Relaxed surfaces of TcLiNi4Mg14O20 (P21/m)

Miller indices refer to the conventional cell with roughly a = 8.4 Å, b = 8.4 Å, c = 10.7 Å, beta = 101.3°. A slab's termination, or an adsorbate's site, needn't be the most stable one. Unless it was free, the lattice is the bulk crystal's, which may come from another functional.

A (001) slab with O added as an adsorbate (Li2Mg28Ni8O41Tc2, net moment 6 μB), relaxed in r2SCAN+U with the first 32 atoms held:
81
Lattice="0 8.4025 0 -8.4106 0 0 0 0 22.8849" pbc="T T F"
Tc -2.107 4.212 5.804
O -8.342 0.008 5.999
Mg -6.312 0.01 6.044
O -4.281 0.008 5.999
Mg -4.211 2.027 6.031
Mg -0.001 2.028 6.031
O -6.311 2.15 5.956
O -2.106 2.184 5.952
Mg -6.312 4.21 6.032
O -4.17 4.213 5.96
O -0.043 4.209 5.959
O -2.107 6.231 5.965
O -6.312 6.27 5.957
Mg -8.408 6.392 6.032
Mg -4.214 6.392 6.031
Li -2.105 0.016 6.071
O -6.312 0.009 8.108
Mg -4.179 0.009 8.08
O -2.106 0.009 8.125
Mg -0.034 0.009 8.08
Ni -6.312 2.109 8.076
O -4.205 2.119 8.09
Ni -2.106 2.096 8.092
O -0.008 2.119 8.091
O -6.311 4.21 8.08
Mg -4.194 4.21 8.115
O -2.107 4.205 8.148
Mg -0.019 4.209 8.115
Ni -6.312 6.311 8.077
O -4.203 6.301 8.091
Ni -2.106 6.328 8.082
O -0.01 6.301 8.09
Mg -6.311 0.008 10.171
O -4.212 0.009 10.195
Mg -2.107 0.008 10.196
O -0.001 0.009 10.195
O -6.312 2.11 10.177
Mg -4.207 2.108 10.191
O -2.106 2.106 10.198
Mg -0.006 2.108 10.19
Mg -6.311 4.209 10.189
O -4.212 4.21 10.191
Mg -2.107 4.211 10.221
O -0.001 4.21 10.191
O -6.312 6.31 10.176
Mg -4.205 6.311 10.191
O -2.106 6.314 10.199
Mg -0.007 6.311 10.191
Mg -8.393 0.009 12.28
O -6.312 0.009 12.288
Mg -4.23 0.008 12.283
O -2.106 0.009 12.306
Ni -6.312 2.114 12.269
O -4.211 2.103 12.286
Ni -2.107 2.107 12.3
O -0.002 2.102 12.285
Mg -8.384 4.209 12.298
O -6.313 4.211 12.255
Mg -4.241 4.209 12.3
O -2.106 4.209 12.276
Ni -6.312 6.307 12.267
O -4.21 6.317 12.285
Ni -2.106 6.313 12.3
O -0.002 6.319 12.286
O -6.316 1.936 14.332
Mg -4.19 2.176 14.345
Mg -0.025 2.18 14.343
Li -6.31 4.234 14.273
Mg -2.108 4.207 14.34
Mg -4.184 6.249 14.347
Mg -0.03 6.245 14.345
O -6.312 6.471 14.336
O -8.385 0.009 14.41
O -4.241 0.006 14.412
Mg -2.109 0.009 14.367
O -2.106 2.078 14.415
O -4.164 4.211 14.379
O -0.051 4.211 14.378
O -2.105 6.342 14.416
Tc -6.317 0.005 14.697
O -6.326 0.009 16.408

A (001) slab with O added as an adsorbate (Li2Mg28Ni8O41Tc2, net moment 4 μB), relaxed in r2SCAN+U with the first 32 atoms held:
81
Lattice="0 8.4025 0 -8.4106 0 0 0 0 22.8849" pbc="T T F"
Tc -2.107 4.212 5.804
O -8.342 0.008 5.999
Mg -6.312 0.01 6.044
O -4.281 0.008 5.999
Mg -4.211 2.027 6.031
Mg -0.001 2.028 6.031
O -6.311 2.15 5.956
O -2.106 2.184 5.952
Mg -6.312 4.21 6.032
O -4.17 4.213 5.96
O -0.043 4.209 5.959
O -2.107 6.231 5.965
O -6.312 6.27 5.957
Mg -8.408 6.392 6.032
Mg -4.214 6.392 6.031
Li -2.105 0.016 6.071
O -6.312 0.009 8.108
Mg -4.179 0.009 8.08
O -2.106 0.009 8.125
Mg -0.034 0.009 8.08
Ni -6.312 2.109 8.076
O -4.205 2.119 8.09
Ni -2.106 2.096 8.092
O -0.008 2.119 8.091
O -6.311 4.21 8.08
Mg -4.194 4.21 8.115
O -2.107 4.205 8.148
Mg -0.019 4.209 8.115
Ni -6.312 6.311 8.077
O -4.203 6.301 8.091
Ni -2.106 6.328 8.082
O -0.01 6.301 8.09
Mg -6.312 0.009 10.176
O -4.212 0.009 10.195
Mg -2.106 0.008 10.196
O -0.001 0.009 10.195
O -6.312 2.108 10.18
Mg -4.208 2.108 10.19
O -2.106 2.105 10.199
Mg -0.005 2.108 10.19
Mg -6.312 4.21 10.192
O -4.211 4.21 10.191
Mg -2.106 4.211 10.221
O -0.001 4.21 10.191
O -6.312 6.311 10.179
Mg -4.207 6.312 10.189
O -2.106 6.314 10.2
Mg -0.006 6.312 10.189
Mg -8.381 0.009 12.278
O -6.312 0.008 12.306
Mg -4.243 0.008 12.278
O -2.106 0.009 12.31
Ni -6.312 2.107 12.281
O -4.21 2.101 12.284
Ni -2.107 2.107 12.301
O -0.003 2.102 12.283
Mg -8.384 4.21 12.297
O -6.312 4.21 12.257
Mg -4.24 4.21 12.297
O -2.106 4.209 12.277
Ni -6.311 6.312 12.281
O -4.21 6.318 12.283
Ni -2.106 6.312 12.3
O -0.002 6.318 12.284
Mg -2.106 0.008 14.35
Mg -4.207 2.178 14.336
Mg -0.007 2.179 14.335
Li -6.312 4.21 14.279
Mg -2.106 4.21 14.341
Mg -4.206 6.24 14.335
Mg -0.006 6.241 14.335
O -8.346 0.011 14.401
O -4.277 0.006 14.401
O -6.314 1.964 14.359
O -2.107 2.064 14.422
O -4.153 4.209 14.379
O -0.059 4.21 14.379
O -2.106 6.355 14.422
O -6.31 6.455 14.358
Tc -6.311 0.009 14.814
O -6.312 0.008 16.472
